Zn4ZrP2Sb2 (P4/mmm)

Zn4ZrP2Sb2 was derived from Zn4ZrP2As2 (P4/mmm; itself a randomly generated crystal) by replacing As by Sb.

How was it computed?
The geometry is from PBEsol (VASP, 450 eV cutoff) under symmetry constraints. Values from the machine-learned potential MACE-MPA-0 follow a separate relaxation.

Computing times, on virtual CPUs of a shared server
Method | k-points | One run
PBEsol (VASP) | 9×9×3 | 2 min on 1 CPU
MACE-MPA-0 | n/a | under 1 s on 1 CPU
One run is the wall time to compute the 9-atom cell from scratch, at fixed geometry with those k-points, plus any analysis of its bands, orbitals and charges, which differs between methods.

The density of states is a broadened average over interpolated bands, and can be 20% or more from the value at the Fermi level itself. The formation energy's elemental references include orthorhombic P.

Where are the atoms?
The crystal is tetragonal (P4/mmm). Its primitive cell in extended XYZ format, in Å:
9
Lattice="-4.0465 0 0 0 -4.0465 0 0 0 11.6244" pbc="T T T"
P -2.023 -2.023 8.474
P -2.023 -2.023 3.151
Zn -2.023 0 9.722
Zn -2.023 0 1.902
Zn 0 -2.023 1.902
Zn 0 -2.023 9.722
Sb 0 0 5.812
Sb 0 0 0
Zr -2.023 -2.023 5.812

What is known of its stability?
At 0 K, MACE-MPA-0 finds a vibration that is very soft or unstable.

What does the calculation predict?
Property | PBEsol | MACE-MPA-0
Formation energy (eV/atom) | −0.168 | −0.189
Volume per atom (Å³) | 21.15 | 22.31
Bulk modulus (GPa) | n/a | 72
Density of states at E_F (states/eV per atom) | 0.24 | n/a

It has no band gap in PBEsol.